Relaxed structures from a DFT study of H on O's site in a stack of amorphous Al2O3 between TiN(001) electrodes

They can include metastable forms and reference structures, such as a clean host or a free molecule. Learned potentials proposed many of the starting structures, and made any amorphous part.

A periodic cell (Al68HN65O101Ti65), relaxed in r2SCAN:
300
Lattice="10.79 0 0 0 10.79 0 0.0712 -0.8978 25.9764" pbc="T T T"
N 6.674 0.221 0.045
N 8.294 2.712 0.028
Ti 10.277 3.108 0.021
Ti 1.206 5.696 0.034
N 0.833 7.701 0.018
N 9.12 9.345 0.035
Ti 8.695 0.617 0.067
Ti 2.067 1.436 0.087
Ti 5.502 6.496 0.065
N 7.48 6.905 0.079
Ti 9.508 7.316 0.052
Ti 2.897 8.158 0.096
Ti 7.119 8.977 0.134
Ti 0.35 9.698 0.121
Ti 4.636 10.627 0.094
Ti 1.658 3.554 2.046
N 3.74 3.972 2.044
Ti 3.331 6.041 2.013
Ti 6.651 0.245 2.147
N 8.726 0.645 2.149
Ti 10.794 1.074 2.107
N 2.076 1.48 2.106
Ti 4.146 1.901 2.059
N 6.229 2.312 2.081
Ti 8.308 2.724 2.133
N 10.376 3.139 2.085
Ti 5.818 4.388 2.098
N 7.886 4.795 2.108
Ti 9.954 5.2 2.086
N 1.251 5.626 2.071
N 5.406 6.461 2.112
N 9.552 7.282 2.142
Ti 0.848 7.692 2.123
N 2.91 8.118 2.123
Ti 4.985 8.541 2.094
N 7.061 8.951 2.134
Ti 2.495 10.191 2.085
N 4.572 10.616 2.116
Ti 7.471 6.867 2.151
Ti 9.144 9.351 2.171
N 0.425 9.773 2.155
N 6.647 0.236 4.247
N 10.794 1.065 4.225
Ti 2.077 1.478 4.188
N 4.156 1.9 4.2
Ti 6.233 2.314 4.226
N 8.307 2.724 4.221
Ti 10.38 3.141 4.202
N 1.665 3.554 4.194
Ti 3.737 3.972 4.191
N 5.813 4.386 4.2
Ti 7.888 4.795 4.232
N 9.967 5.21 4.204
Ti 1.262 5.632 4.208
N 3.324 6.042 4.198
Ti 5.385 6.455 4.206
Ti 2.913 8.114 4.21
N 4.988 8.534 4.202
Ti 0.426 9.772 4.242
N 2.495 10.193 4.209
Ti 4.559 10.616 4.211
Ti 8.731 0.653 4.26
N 7.479 6.873 4.251
Ti 9.558 7.279 4.266
N 0.834 7.698 4.256
Ti 7.063 8.95 4.262
N 9.134 9.362 4.28
N 4.56 -0.179 6.298
Ti 6.646 0.223 6.347
N 2.077 1.478 6.298
Ti 4.144 1.912 6.328
N 6.23 2.309 6.303
Ti 8.308 2.723 6.325
N 10.386 3.144 6.342
Ti 1.673 3.57 6.333
N 3.735 3.97 6.277
Ti 5.787 4.38 6.301
N 7.893 4.803 6.322
Ti 9.997 5.226 6.319
N 1.257 5.629 6.321
N 5.398 6.46 6.317
N 2.912 8.112 6.326
Ti 4.985 8.532 6.318
N 7.058 8.952 6.341
N 0.419 9.769 6.349
Ti 2.485 10.19 6.339
N 8.724 0.651 6.356
Ti 10.803 1.062 6.353
Ti 3.324 6.024 6.375
Ti 7.476 6.896 6.365
N 9.553 7.282 6.364
Ti 0.833 7.685 6.381
Ti 9.135 9.356 6.386
Ti 4.474 -0.233 8.316
Ti 2.002 1.406 8.334
Ti 6.299 2.392 8.32
Ti 3.808 3.959 8.307
Ti 7.899 4.746 8.338
Ti 8.801 0.717 8.36
Ti 10.298 3.177 8.417
N 5.829 4.381 8.438
N 9.961 5.229 8.419
Ti 1.224 5.648 8.36
Ti 5.415 6.458 8.354
Ti 9.559 7.214 8.38
Ti 2.979 8.177 8.387
N 4.987 8.541 8.443
Ti 6.973 8.941 8.362
Ti 0.464 9.776 8.377
N 6.653 0.249 8.546
N 10.79 1.056 8.529
N 4.143 1.894 8.508
N 8.313 2.726 8.499
N 1.653 3.567 8.507
N 2.474 10.192 8.495
N 3.372 6.027 8.602
N 7.472 6.88 8.643
N 9.132 9.36 8.645
N 0.825 7.676 8.714
Al 6.443 0.22 10.392
Al 4.127 1.933 10.429
Al 1.628 3.474 10.418
O 4.632 -0.035 10.509
O 2.169 1.596 10.488
O 6.064 2.212 10.465
O 10.605 3.556 10.537
O 3.53 3.869 10.46
Al 3.598 5.816 10.5
Al 7.364 6.708 10.539
H 8.69 0.375 10.606
O 7.87 4.923 10.645
O 5.465 6.4 10.639
O 2.907 8.147 10.558
O 7.159 9.19 10.558
Al 9.128 9.215 10.575
O 1.603 5.834 10.746
Al 1.135 7.782 10.669
O 0.253 9.501 10.669
O 9.223 7.382 10.859
Al 1.157 0.211 11.162
Al 6.81 3.594 11.317
Al 3.771 9.428 11.396
Al 9.355 4.283 11.482
O 8.325 2.823 11.949
O 10.63 1.079 12.021
O 6.829 0.261 12.194
Al 8.757 1.089 12.199
O 4.351 1.918 12.25
O 1.651 3.453 12.234
O 2.428 10.3 12.22
O 3.601 6.011 12.315
O 7.203 7.16 12.393
O 5.074 8.742 12.436
Al 6.876 9.078 12.387
Al 1.848 5.881 12.55
Al 5.376 6.442 12.518
O 5.975 4.577 12.577
O 0.963 7.511 12.626
O 8.756 9.225 12.552
O 9.712 5.443 12.85
Al 9.09 7.241 12.783
Al 3.079 2.772 12.997
Al 0.551 2.273 13.064
Al 5.561 1.007 13.222
O 2 1.598 13.807
O 8.889 0.648 13.936
O 1.481 5.058 14.032
Al 2.66 -0.143 14.076
O 4.494 -0.051 14.088
O 6.398 2.195 14.119
O 10.119 2.977 14.132
Al 5.689 3.726 14.082
Al 1.297 8.288 14.238
O 3.893 3.65 14.277
O 5.176 7.028 14.268
O 2.965 8.793 14.323
Al 4.766 8.85 14.356
O 6.782 9.445 14.439
Al 8.631 9.689 14.417
Al 10.604 4.694 14.473
O 9.261 7.945 14.584
O 0.749 9.964 14.668
Al 9.139 1.791 15.249
O 6.253 4.782 15.385
Al 2.625 4.084 15.483
O 0.866 7.174 15.535
O 9.409 5.448 15.552
Al 4.93 5.996 15.619
O 2.667 0.481 15.935
O 3.212 5.674 15.935
O 0.921 3.947 16.028
Al 0.952 0.091 16.142
Al 9.948 7.124 16.129
O 8.353 -0.234 16.166
Al 7.922 4.738 16.186
O 8.114 2.904 16.281
O 4.916 9.085 16.258
Al 6.453 10.084 16.252
O 10.557 1.44 16.359
O 5.805 1.012 16.631
Al 4.01 1.315 16.743
O 3.468 3.044 16.859
Al 1.825 6.262 16.93
O 5.177 6.566 17.234
Al 0.356 2.885 17.278
O 9.86 8.581 17.256
Al 6.813 2.259 17.417
Al 4.205 8.046 17.533
O 7.747 5.75 17.552
O 2.448 7.833 17.621
O 1.055 -0.593 17.788
O 0.195 6.538 17.753
Al 8.75 9.834 17.796
O 7.016 9.414 17.881
O 6.015 3.672 18.105
Al 0.735 8.399 18.112
Al 6.191 5.472 18.212
O 1.936 4.953 18.262
O 3.82 0.712 18.376
O 1.53 2.198 18.399
O 10.067 3.774 18.373
Al 2.853 3.482 18.584
Al 2.076 0.541 18.674
O 7.904 1.489 18.693
Al 0.222 5.274 19.087
O 4.741 8.105 19.21
Al 8.921 2.834 19.351
Al 6.287 8.885 19.402
O 9.266 9.945 19.526
O 5.461 5.511 19.813
O 0.477 8.319 19.872
O 5.726 1.911 20.04
O 9.64 6.168 20.02
O 3.741 3.318 20.093
Al 5.7 3.686 20.148
O 7.755 3.881 20.123
O 5.749 -0.472 20.204
Al 4.316 0.738 20.204
Al 6.982 0.785 20.195
O 7.537 7.98 20.191
O 2.476 0.235 20.277
Al 9.434 8.006 20.251
O 10.017 1.941 20.418
Al 4.492 6.837 20.523
O 0.912 4.466 20.599
O 2.767 6.723 20.678
Al 9.653 0.242 20.934
Al 8.649 5.112 21.045
Al 1.712 8.034 21.145
Al 0.201 3.054 21.498
O 7.981 0.373 21.572
Al 1.641 5.406 21.95
O 5.355 7.557 21.879
O 0.171 0.033 22.023
Al 2.021 0.375 21.975
O 3.996 1.112 21.977
O 1.734 2.313 22.038
Al 3.775 3.093 22.03
O 5.57 3.693 21.974
Al 7.274 7.68 21.984
O 9.164 8.188 22.007
O 9.657 4.088 22.061
O 7.484 5.9 22.062
O 2.38 9.317 22.095
O 0.82 6.943 22.229
O 3.229 4.832 22.443
Al 6.605 4.662 23.066
Al 10.349 7.666 23.233
Al 7.405 -0.204 23.282
O 6.834 8.824 23.335
O 0.951 4.407 23.544
Al 5.064 8.157 23.609
Al 4.424 0.882 23.786
O 6.211 0.971 23.823
O 3.567 2.645 23.842
Al 9.787 4.486 23.844
Al 10.727 0.128 23.885
O 1.99 0.358 23.855
O 10.681 2.018 23.919
Al 1.628 2.642 23.913
Al 3.729 5.63 23.92
O 5.482 5.697 23.94
O 3.306 7.395 23.855
Al 2.461 9.197 23.902
O 4.294 9.78 23.9
O 8.97 -0.226 24.012
O 7.973 4.038 23.984
O 9.654 6.286 24.006
O 0.511 8.981 24
N 3.381 5.167 25.712
N 4.235 0.974 25.831
N 10.021 4.292 25.828
N 5.136 7.709 25.799
N 10.86 0.144 25.93
N 1.73 2.653 25.858
N 5.885 3.487 25.928
N 2.541 9.273 25.895
Ti 6.375 1.405 25.961
Ti 3.898 3.058 25.957
Ti 7.889 3.874 25.967

A periodic cell (Al68HN65O101Ti65), relaxed in r2SCAN:
300
Lattice="10.79 0 0 0 10.79 0 0.0712 -0.8978 25.9764" pbc="T T T"
N 6.673 0.224 0.046
N 8.291 2.716 0.027
Ti 10.275 3.111 0.021
Ti 1.204 5.699 0.032
N 0.831 7.704 0.016
N 9.118 9.349 0.034
Ti 8.694 0.62 0.067
Ti 2.067 1.439 0.087
Ti 5.498 6.5 0.065
N 7.476 6.909 0.08
Ti 9.506 7.32 0.051
Ti 2.896 8.161 0.096
Ti 7.117 8.981 0.135
Ti 0.348 9.701 0.12
Ti 4.634 10.629 0.095
Ti 1.655 3.557 2.047
N 3.737 3.975 2.046
Ti 3.328 6.045 2.013
Ti 6.647 0.25 2.147
N 8.722 0.65 2.15
Ti 10.791 1.079 2.108
N 2.073 1.484 2.106
Ti 4.145 1.904 2.063
N 6.226 2.315 2.085
Ti 8.304 2.727 2.132
N 10.372 3.143 2.082
Ti 5.814 4.39 2.098
N 7.882 4.798 2.107
Ti 9.951 5.203 2.084
N 1.247 5.629 2.069
N 5.402 6.464 2.114
N 9.548 7.285 2.14
Ti 0.845 7.695 2.122
N 2.907 8.121 2.122
Ti 4.982 8.546 2.095
N 7.058 8.956 2.134
Ti 2.493 10.195 2.083
N 4.569 10.62 2.117
Ti 7.467 6.87 2.151
Ti 9.139 9.355 2.169
N 0.422 9.776 2.151
N 10.789 1.069 4.221
Ti 2.074 1.482 4.189
N 4.152 1.905 4.204
Ti 6.229 2.319 4.232
N 8.302 2.727 4.223
Ti 10.374 3.145 4.197
N 1.66 3.559 4.194
Ti 3.734 3.976 4.191
N 5.807 4.389 4.204
Ti 7.88 4.798 4.231
N 9.961 5.213 4.2
Ti 1.258 5.635 4.204
N 3.319 6.045 4.198
Ti 5.379 6.457 4.207
N 7.473 6.877 4.25
N 0.829 7.701 4.248
Ti 2.908 8.119 4.208
N 4.984 8.538 4.202
Ti 0.421 9.777 4.237
N 2.491 10.198 4.207
Ti 4.556 10.621 4.211
N 6.643 0.24 4.251
Ti 8.725 0.656 4.261
Ti 9.553 7.283 4.261
Ti 7.059 8.953 4.264
N 9.13 9.366 4.278
N 4.555 -0.174 6.302
Ti 10.794 1.071 6.343
N 2.071 1.484 6.296
Ti 4.138 1.917 6.333
N 6.224 2.313 6.304
Ti 8.301 2.728 6.331
N 10.379 3.147 6.34
Ti 1.668 3.573 6.333
N 3.729 3.973 6.301
Ti 5.779 4.384 6.308
N 7.886 4.807 6.325
Ti 9.99 5.224 6.312
N 1.25 5.632 6.314
N 5.389 6.463 6.311
N 2.904 8.118 6.316
Ti 4.98 8.537 6.319
N 7.053 8.953 6.344
N 0.413 9.775 6.343
Ti 2.482 10.198 6.336
Ti 6.641 0.22 6.356
N 8.718 0.655 6.358
Ti 3.314 6.026 6.374
Ti 7.471 6.897 6.361
N 9.547 7.285 6.354
Ti 0.828 7.69 6.37
Ti 9.129 9.361 6.383
Ti 4.461 -0.239 8.32
Ti 1.993 1.41 8.329
Ti 6.285 2.411 8.313
Ti 7.895 4.757 8.346
Ti 1.215 5.65 8.348
Ti 5.4 6.447 8.335
Ti 8.8 0.711 8.365
Ti 10.291 3.182 8.42
Ti 3.796 3.983 8.356
N 9.956 5.234 8.411
Ti 9.563 7.219 8.36
Ti 2.942 8.188 8.362
N 4.976 8.539 8.444
Ti 6.975 8.936 8.369
Ti 0.465 9.782 8.372
N 10.782 1.063 8.508
N 4.14 1.891 8.505
N 8.305 2.728 8.508
N 1.642 3.573 8.501
N 5.821 4.391 8.456
N 2.468 10.195 8.494
N 6.654 0.238 8.586
N 3.352 6.049 8.608
N 7.474 6.875 8.631
N 9.14 9.358 8.64
N 0.817 7.682 8.677
Al 6.358 0.382 10.386
Al 4.06 1.971 10.427
Al 1.628 3.491 10.42
O 4.607 -0.063 10.503
O 2.142 1.581 10.485
O 6.043 2.236 10.474
O 10.6 3.562 10.519
O 3.497 3.779 10.471
Al 3.486 6.201 10.509
Al 7.223 6.818 10.517
O 7.268 8.86 10.548
H 8.694 0.327 10.615
O 7.86 4.995 10.649
O 2.873 8.054 10.582
Al 9.186 9.204 10.579
O 0.289 9.559 10.634
O 5.408 6.482 10.66
Al 0.892 7.718 10.697
O 1.552 5.843 10.756
O 9.677 7.432 10.914
Al 1.179 0.215 11.189
Al 6.81 3.636 11.292
Al 3.766 9.38 11.391
Al 9.354 4.308 11.457
O 8.321 2.832 11.905
O 10.642 1.089 12.028
O 6.804 0.184 12.127
Al 8.794 1.106 12.177
O 4.341 1.878 12.244
O 1.628 3.47 12.244
O 2.444 10.266 12.223
O 3.567 6.029 12.325
O 7.301 7.109 12.388
O 5.097 8.702 12.423
Al 6.912 9.018 12.354
Al 5.359 6.399 12.536
O 8.781 9.217 12.54
O 5.956 4.574 12.569
Al 1.817 5.839 12.567
O 0.945 7.481 12.69
Al 9.209 7.226 12.774
O 9.761 5.406 12.854
Al 3.086 2.785 12.964
Al 0.555 2.273 13.088
Al 5.564 0.969 13.194
O 2.022 1.59 13.783
O 8.876 0.636 13.905
Al 2.682 -0.155 14.073
O 4.516 -0.082 14.083
O 6.414 2.167 14.066
Al 5.696 3.695 14.07
O 1.493 5.027 14.069
O 10.114 2.941 14.16
O 3.9 3.641 14.265
O 5.201 7.003 14.27
Al 1.323 8.274 14.263
O 2.99 8.776 14.331
Al 4.79 8.83 14.353
O 6.807 9.433 14.446
Al 8.648 9.674 14.385
Al 10.608 4.655 14.496
O 9.305 7.948 14.582
O 0.778 9.959 14.669
Al 9.121 1.717 15.28
O 6.261 4.747 15.379
Al 2.619 4.08 15.469
O 9.418 5.444 15.554
Al 4.943 5.966 15.62
O 0.89 7.167 15.561
O 2.689 0.481 15.927
O 3.224 5.661 15.943
O 0.922 3.926 16.045
Al 0.978 0.082 16.144
Al 9.966 7.121 16.131
O 8.379 -0.178 16.156
Al 7.933 4.72 16.181
Al 6.464 10.088 16.237
O 8.116 2.885 16.285
O 4.935 9.076 16.255
O 10.57 1.415 16.373
O 5.812 1.015 16.622
Al 4.019 1.32 16.743
O 3.472 3.043 16.856
Al 1.84 6.254 16.944
O 5.194 6.554 17.228
O 9.874 8.591 17.248
Al 0.354 2.865 17.288
Al 6.816 2.256 17.425
O 7.755 5.728 17.549
Al 4.221 8.035 17.524
O 2.466 7.824 17.631
O 1.083 -0.603 17.789
O 0.202 6.539 17.765
Al 8.775 9.857 17.785
O 7.045 9.421 17.858
O 6.011 3.664 18.113
Al 0.749 8.393 18.113
Al 6.2 5.462 18.214
O 1.942 4.95 18.272
O 3.833 0.718 18.378
O 1.537 2.192 18.406
O 10.071 3.767 18.379
Al 2.859 3.478 18.582
Al 2.09 0.538 18.679
O 7.907 1.49 18.701
Al 0.226 5.268 19.092
O 4.765 8.104 19.198
Al 8.923 2.836 19.36
Al 6.309 8.89 19.379
O 9.278 9.955 19.52
O 5.467 5.512 19.814
O 0.484 8.322 19.873
O 9.645 6.167 20.023
O 5.733 1.911 20.056
O 3.745 3.317 20.095
O 7.755 3.885 20.126
O 5.762 -0.473 20.187
Al 4.327 0.736 20.207
Al 6.99 0.787 20.201
Al 5.7 3.687 20.154
O 7.549 7.985 20.183
Al 9.442 8.007 20.248
O 2.49 0.229 20.28
O 10.016 1.943 20.427
Al 4.503 6.845 20.517
O 0.911 4.465 20.606
O 2.779 6.732 20.676
Al 9.659 0.242 20.936
Al 8.65 5.116 21.047
Al 1.719 8.035 21.146
Al 0.2 3.054 21.511
O 7.986 0.368 21.576
O 5.361 7.566 21.875
O 0.177 0.034 22.023
Al 2.028 0.376 21.977
O 4.001 1.112 21.98
O 1.739 2.313 22.039
Al 3.775 3.095 22.032
O 5.569 3.7 21.978
Al 1.638 5.404 21.955
Al 7.278 7.688 21.979
O 9.168 8.194 22.003
O 9.654 4.091 22.064
O 7.486 5.908 22.062
O 2.383 9.318 22.098
O 0.824 6.945 22.229
O 3.227 4.834 22.445
Al 6.604 4.672 23.066
Al 10.351 7.669 23.231
Al 7.407 -0.202 23.286
O 6.838 8.826 23.337
O 0.949 4.407 23.545
Al 5.067 8.157 23.607
Al 4.425 0.884 23.788
O 6.213 0.973 23.825
O 3.568 2.648 23.844
Al 9.783 4.491 23.846
Al 10.729 0.129 23.885
O 1.993 0.36 23.857
O 10.683 2.019 23.914
Al 1.63 2.643 23.914
Al 3.729 5.634 23.919
O 5.482 5.71 23.938
O 3.306 7.399 23.855
Al 2.463 9.199 23.904
O 4.297 9.781 23.902
O 8.972 -0.224 24.014
O 7.969 4.045 23.985
O 9.654 6.29 24.004
O 0.512 8.984 24
N 3.38 5.17 25.711
N 4.233 0.977 25.833
N 10.019 4.295 25.827
N 5.134 7.712 25.802
N 10.859 0.148 25.93
N 1.728 2.656 25.858
N 5.883 3.491 25.927
N 2.54 9.276 25.895
Ti 6.374 1.409 25.961
Ti 3.897 3.061 25.958
Ti 7.885 3.877 25.967

A periodic cell (Al68HN65O101Ti65), relaxed in r2SCAN:
300
Lattice="10.79 0 0 0 10.79 0 0.0712 -0.8978 25.9764" pbc="T T T"
N 6.667 0.221 0.049
N 8.283 2.709 0.031
Ti 10.261 3.09 0.036
N 0.825 7.693 0.03
N 9.114 9.344 0.045
Ti 8.693 0.611 0.081
Ti 2.057 1.426 0.107
Ti 5.484 6.495 0.06
N 7.467 6.908 0.073
Ti 9.502 7.321 0.058
Ti 2.879 8.153 0.104
Ti 7.115 8.98 0.132
Ti 0.344 9.695 0.128
Ti 4.631 10.626 0.101
N 3.732 3.967 2.045
Ti 3.32 6.037 2.019
Ti 10.787 1.068 2.114
N 2.069 1.476 2.12
Ti 4.142 1.896 2.068
N 6.222 2.309 2.089
Ti 8.298 2.719 2.134
N 10.367 3.132 2.099
Ti 1.646 3.548 2.066
Ti 5.815 4.384 2.099
N 7.878 4.792 2.106
Ti 9.942 5.194 2.094
N 1.24 5.62 2.064
N 5.398 6.46 2.105
Ti 7.463 6.865 2.148
N 9.543 7.279 2.143
Ti 0.84 7.683 2.133
N 2.902 8.115 2.124
Ti 4.98 8.543 2.097
N 7.055 8.95 2.131
Ti 2.487 10.187 2.095
N 4.566 10.615 2.122
Ti 6.646 0.246 2.151
N 8.719 0.643 2.159
Ti 9.136 9.352 2.176
N 0.418 9.768 2.161
N 10.789 1.061 4.248
Ti 2.07 1.47 4.198
N 4.152 1.897 4.207
Ti 6.233 2.31 4.232
N 8.3 2.72 4.238
Ti 10.369 3.132 4.218
N 1.661 3.554 4.192
Ti 3.739 3.966 4.188
N 5.81 4.383 4.194
Ti 7.88 4.791 4.232
N 9.961 5.208 4.199
Ti 1.256 5.631 4.208
N 3.32 6.042 4.188
Ti 5.383 6.454 4.196
N 7.473 6.872 4.242
N 0.829 7.698 4.249
Ti 2.907 8.12 4.205
N 4.983 8.534 4.2
N 2.49 10.193 4.221
Ti 4.553 10.618 4.214
N 6.641 0.233 4.255
Ti 8.726 0.65 4.255
Ti 9.55 7.277 4.262
Ti 7.06 8.951 4.265
N 9.131 9.36 4.285
Ti 0.419 9.777 4.251
N 4.557 -0.177 6.311
N 8.715 0.647 6.341
N 2.072 1.481 6.314
Ti 4.145 1.908 6.335
N 6.227 2.305 6.309
N 10.385 3.14 6.303
Ti 1.682 3.57 6.309
N 3.74 3.969 6.267
Ti 5.792 4.379 6.288
N 7.894 4.799 6.322
Ti 9.995 5.223 6.304
N 1.257 5.634 6.302
Ti 3.321 6.029 6.342
N 5.396 6.462 6.294
N 2.906 8.118 6.318
Ti 4.977 8.537 6.311
N 7.055 8.946 6.339
Ti 6.645 0.213 6.365
Ti 10.784 1.054 6.412
Ti 8.304 2.702 6.377
Ti 7.473 6.894 6.351
N 9.553 7.287 6.352
Ti 0.838 7.695 6.362
Ti 9.131 9.371 6.395
N 0.413 9.771 6.362
Ti 2.479 10.199 6.355
Ti 4.458 -0.236 8.344
Ti 6.287 2.411 8.322
Ti 10.341 3.243 8.309
Ti 3.818 3.986 8.302
Ti 7.891 4.758 8.343
Ti 1.248 5.668 8.33
Ti 5.408 6.438 8.315
Ti 8.749 0.64 8.389
Ti 2.007 1.426 8.354
N 5.834 4.39 8.422
N 9.975 5.235 8.42
Ti 9.576 7.202 8.355
Ti 2.954 8.177 8.378
N 4.983 8.53 8.431
Ti 6.973 8.919 8.362
Ti 0.482 9.766 8.404
N 4.149 1.903 8.509
N 1.65 3.586 8.486
N 3.369 6.047 8.55
N 2.47 10.199 8.535
N 6.632 0.23 8.581
N 8.341 2.719 8.598
N 7.477 6.859 8.584
N 0.835 7.678 8.644
N 9.154 9.328 8.639
N 10.758 1.09 8.672
H 8.563 0.505 10.343
Al 6.357 0.408 10.403
Al 1.689 3.586 10.408
O 3.59 3.92 10.354
O 4.604 -0.109 10.466
O 2.204 1.674 10.494
Al 4.079 2.069 10.453
O 6.019 2.252 10.519
O 10.568 3.468 10.491
Al 3.536 6.01 10.49
Al 7.201 6.816 10.486
O 2.895 7.988 10.549
O 7.298 8.761 10.482
Al 9.55 1.921 10.616
O 7.845 5.055 10.616
O 5.41 6.433 10.623
Al 9.244 9.129 10.575
O 0.338 9.504 10.626
O 1.561 5.755 10.652
Al 0.973 7.656 10.72
O 9.728 7.358 10.883
Al 1.29 0.202 11.091
Al 6.846 3.646 11.323
Al 9.371 4.448 11.404
Al 3.803 9.308 11.36
O 10.65 1.075 11.744
O 8.441 2.904 11.674
O 6.639 0.017 12.098
O 1.791 3.73 12.166
Al 6.903 8.999 12.248
O 2.478 10.209 12.174
O 4.213 1.88 12.268
O 3.576 5.988 12.318
O 7.315 7.088 12.365
O 5.114 8.575 12.405
O 8.79 9.174 12.43
Al 1.844 5.578 12.541
Al 5.347 6.417 12.536
O 5.952 4.552 12.588
O 1.01 7.352 12.637
Al 9.219 7.161 12.731
O 9.778 5.381 12.838
Al 2.821 2.635 13.018
Al 5.519 0.935 13.133
Al 10.703 1.453 13.442
O 1.702 1.424 13.687
Al 2.666 -0.253 14.048
O 4.505 -0.145 14.038
O 6.405 2.128 13.988
Al 5.58 3.614 14.048
O 9.441 0.418 14.19
O 1.452 4.997 14.154
Al 1.395 8.152 14.197
Al 8.736 9.588 14.182
O 9.946 2.828 14.273
O 3.774 3.447 14.306
O 5.257 6.985 14.297
O 3.045 8.682 14.289
Al 4.82 8.798 14.356
Al 10.591 4.486 14.522
O 9.361 7.904 14.484
O 6.945 9.5 14.524
O 0.915 9.864 14.666
O 6.183 4.659 15.38
Al 9.026 1.593 15.503
Al 2.562 4.074 15.482
O 9.411 5.417 15.523
Al 4.941 5.941 15.629
O 0.908 7.166 15.556
O 2.694 0.54 15.877
O 3.22 5.648 15.926
Al 1.007 0.048 16.133
O 0.881 3.829 16.067
Al 7.904 4.701 16.14
Al 9.973 7.118 16.067
O 4.958 9.098 16.24
Al 6.477 10.165 16.247
O 8.223 0.162 16.395
O 8.073 2.902 16.379
O 10.584 1.347 16.498
O 5.742 1.069 16.642
Al 3.977 1.374 16.765
O 3.434 3.084 16.922
Al 1.845 6.291 16.914
O 9.872 8.694 17.133
O 5.17 6.551 17.236
Al 0.328 2.824 17.343
Al 6.779 2.257 17.477
O 7.726 5.72 17.505
Al 4.235 8.06 17.501
O 2.474 7.838 17.62
O 0.154 6.598 17.728
O 1.142 -0.604 17.785
O 7.063 9.393 17.84
Al 8.767 9.933 17.79
Al 0.735 8.424 18.058
O 5.987 3.671 18.2
O 1.896 5.004 18.239
Al 6.192 5.466 18.215
O 3.804 0.741 18.399
O 10.037 3.78 18.393
O 1.516 2.228 18.497
Al 2.82 3.535 18.603
Al 2.07 0.567 18.704
O 7.844 1.537 18.81
Al 0.155 5.303 19.015
O 4.782 8.157 19.179
Al 8.883 2.874 19.394
Al 6.334 8.936 19.366
O 9.289 9.976 19.526
O 5.483 5.561 19.828
O 0.479 8.347 19.83
O 9.629 6.192 20.016
O 5.66 1.942 20.14
O 3.704 3.416 20.124
O 5.759 -0.446 20.197
Al 4.3 0.724 20.224
Al 5.659 3.725 20.175
O 7.76 3.92 20.213
O 7.545 8.024 20.209
Al 9.435 8.039 20.246
O 2.461 0.231 20.302
Al 6.947 0.85 20.28
O 10.014 1.982 20.437
O 0.942 4.517 20.518
Al 4.564 6.921 20.49
O 2.813 6.823 20.613
Al 9.65 0.278 20.945
Al 8.681 5.148 21.105
Al 1.709 8.146 21.102
Al 0.244 3.117 21.431
O 7.983 0.382 21.607
Al 1.845 5.596 21.588
O 5.361 7.596 21.891
O 0.173 0.047 22.031
Al 2.023 0.409 22.004
O 3.952 1.118 22.002
O 5.531 3.741 22.006
Al 7.29 7.71 22
O 9.196 8.186 22.009
O 1.717 2.369 22.07
Al 3.742 3.113 22.052
O 9.766 4.156 22.092
O 7.495 5.936 22.102
O 0.872 6.958 22.15
O 2.399 9.349 22.11
O 3.155 4.85 22.438
Al 6.595 4.693 23.085
Al 10.401 7.636 23.205
Al 7.402 -0.205 23.315
O 6.845 8.819 23.371
Al 5.065 8.135 23.64
Al 4.408 0.883 23.806
O 6.197 0.972 23.828
Al 10.723 0.12 23.897
O 1.987 0.367 23.876
O 3.549 2.667 23.864
O 0.957 4.375 23.872
Al 9.84 4.484 23.891
Al 3.664 5.626 23.927
O 5.434 5.72 23.934
O 3.285 7.4 23.863
Al 2.466 9.195 23.915
O 4.296 9.773 23.917
O 8.97 -0.237 24.03
O 10.67 1.991 23.974
Al 1.601 2.651 23.967
O 7.987 4.053 23.976
O 9.694 6.286 24.014
O 0.526 8.964 23.998
N 3.371 5.162 25.728
N 4.226 0.971 25.84
N 5.127 7.71 25.803
N 10.855 0.127 25.947
N 1.727 2.617 25.915
N 5.875 3.487 25.922
N 9.982 4.287 25.89
N 2.535 9.267 25.907
Ti 6.367 1.405 25.968
Ti 3.89 3.056 25.964
Ti 7.88 3.87 25.961
Ti 1.256 4.784 25.961
